Relaxed structures: Ia-3 Ho2O3(100) on 4H SiC(11-20)

1 cell of Ho2O3(100) on 2 of SiC(11-20), with [010] along [0001]; the film is strained by +1.4% and −4.2% in the plane and +1.6% along its normal. The learned potential PET-MAD placed the film on the substrate, for up to three pairs of terminations. DFT then relaxed up to 6 Å on each side of the interface, with the rest of the substrate held and the rest of the film rigid, and the same atoms of each slab alone.

The strained slab of Ia-3 Ho2O3(100) alone (64 Ho and 96 O atoms), relaxed in r2SCAN+rVV10:
160
Lattice="0 10.0628 0 -10.6485 0 0 0 0 38.4" pbc="T T F"
O -4.009 3.854 7.437
Ho -5.041 2.483 8.631
Ho -0.902 7.915 8.686
Ho -3.144 4.978 8.954
Ho -8.313 0.153 9.184
O -6.932 1.79 9.473
O -9.765 8.529 9.481
O -1.683 3.625 9.836
O -4.354 6.609 9.772
O -4.077 1.143 9.894
O -1.425 6.363 9.888
O -1.88 9.125 9.893
O -4.559 3.857 10.209
O -7.111 9.022 10.341
O -9.54 1.284 10.377
O -8.076 5.226 10.513
Ho -8.084 2.86 11.139
Ho -5.769 5.506 11.134
Ho -8.484 7.427 11.138
Ho -5.631 0.364 11.231
Ho -2.963 2.559 11.219
Ho -0.363 4.747 11.169
Ho -3.082 7.63 11.196
Ho -0.327 9.926 11.28
O -1.471 1.336 12.325
O -10.005 6.334 12.324
O -4.497 8.916 12.269
O -6.645 3.951 12.417
O -7.228 1.246 12.525
O -9.407 9.043 12.545
O -9.656 3.554 12.551
O -1.866 4.132 12.598
O -4.129 6.168 12.585
O -7.005 6.773 12.641
O -4.349 1.604 12.725
O -1.642 8.607 12.678
Ho -8.316 5.142 13.479
Ho -2.985 0.083 13.552
Ho -5.945 2.594 13.903
Ho -0.635 2.652 13.883
Ho -5.351 7.633 13.87
Ho -0.034 7.664 13.888
Ho -8.315 0.108 14.15
Ho -3.01 5.146 14.207
O -9.695 1.679 15.046
O -4.37 3.572 15.046
O -1.627 6.711 15.046
O -6.951 8.604 15.046
O -1.925 1.165 15.146
O -7.25 4.086 15.146
O -9.396 6.196 15.146
O -4.072 9.118 15.146
O -6.826 1.325 15.476
O -1.502 3.927 15.476
O -4.496 6.357 15.476
O -9.819 8.958 15.476
Ho -0.336 0.443 16.535
Ho -8.323 2.625 16.535
Ho -2.999 2.626 16.535
Ho -5.661 4.808 16.535
Ho -0.336 5.474 16.535
Ho -8.323 7.657 16.535
Ho -2.999 7.657 16.535
Ho -5.661 9.84 16.535
O -4.495 1.325 17.593
O -9.82 3.926 17.594
O -6.826 6.357 17.593
O -1.502 8.958 17.594
O -9.396 1.165 17.924
O -4.072 4.087 17.924
O -1.925 6.196 17.924
O -7.25 9.118 17.924
O -1.627 1.679 18.024
O -6.951 3.572 18.024
O -9.695 6.71 18.024
O -4.371 8.604 18.024
Ho -2.998 0.11 18.858
Ho -8.323 5.141 18.858
Ho -5.326 2.626 19.203
Ho -0.002 2.626 19.203
Ho -5.995 7.657 19.203
Ho -0.67 7.657 19.203
Ho -8.323 0.11 19.547
Ho -2.998 5.141 19.547
O -6.951 1.68 20.382
O -1.626 3.572 20.382
O -4.37 6.71 20.382
O -9.695 8.604 20.382
O -4.072 1.165 20.482
O -9.396 4.087 20.482
O -7.249 6.197 20.482
O -1.926 9.117 20.482
O -9.82 1.325 20.812
O -4.495 3.926 20.812
O -1.502 6.356 20.812
O -6.826 8.958 20.812
Ho -5.661 0.443 21.871
Ho -8.323 2.626 21.871
Ho -2.999 2.625 21.87
Ho -0.336 4.808 21.871
Ho -5.661 5.474 21.871
Ho -8.323 7.657 21.87
Ho -2.999 7.657 21.871
Ho -0.336 9.84 21.871
O -1.502 1.325 22.929
O -6.826 3.926 22.929
O -9.82 6.356 22.929
O -4.495 8.958 22.93
O -7.249 1.165 23.26
O -1.926 4.086 23.259
O -4.072 6.196 23.26
O -9.396 9.118 23.259
O -4.37 1.679 23.36
O -9.695 3.572 23.36
O -6.951 6.71 23.359
O -1.626 8.604 23.359
Ho -2.998 0.11 24.194
Ho -8.323 5.141 24.194
Ho -5.374 7.688 24.535
Ho -0.634 2.614 24.555
Ho -5.96 2.663 24.568
Ho -0.046 7.62 24.552
Ho -8.333 0.138 24.87
Ho -3.005 5.141 24.948
O -6.972 8.673 25.715
O -9.676 1.678 25.776
O -4.311 3.506 25.817
O -9.47 6.138 25.836
O -1.913 1.221 25.888
O -7.194 4.128 25.854
O -1.667 6.746 25.891
O -4.083 9.051 25.899
O -4.668 6.33 26.031
O -1.313 3.951 26.116
O -9.85 8.938 26.103
O -6.822 1.374 26.159
Ho -0.354 0.321 27.173
Ho -8.347 7.718 27.235
Ho -5.676 9.938 27.219
Ho -8.248 2.649 27.27
Ho -2.833 2.853 27.34
Ho -5.554 4.782 27.341
Ho -0.331 5.542 27.314
Ho -3.228 7.44 27.328
O -3.199 5.074 27.966
O -4.237 1.292 28.168
O -1.759 8.977 28.161
O -6.752 6.438 28.275
O -9.457 1.13 28.587
O -9.894 3.929 28.62
O -9.643 6.672 28.625
O -7.245 9.175 28.565
O -6.969 3.67 28.703
O -4.396 8.498 29.007
O -1.612 1.797 29.084
Ho -3.019 0.082 29.336
Ho -8.177 5.311 29.541
Ho -10.412 2.35 29.824
Ho -6.296 7.846 29.876
O -7.301 6.456 31.067
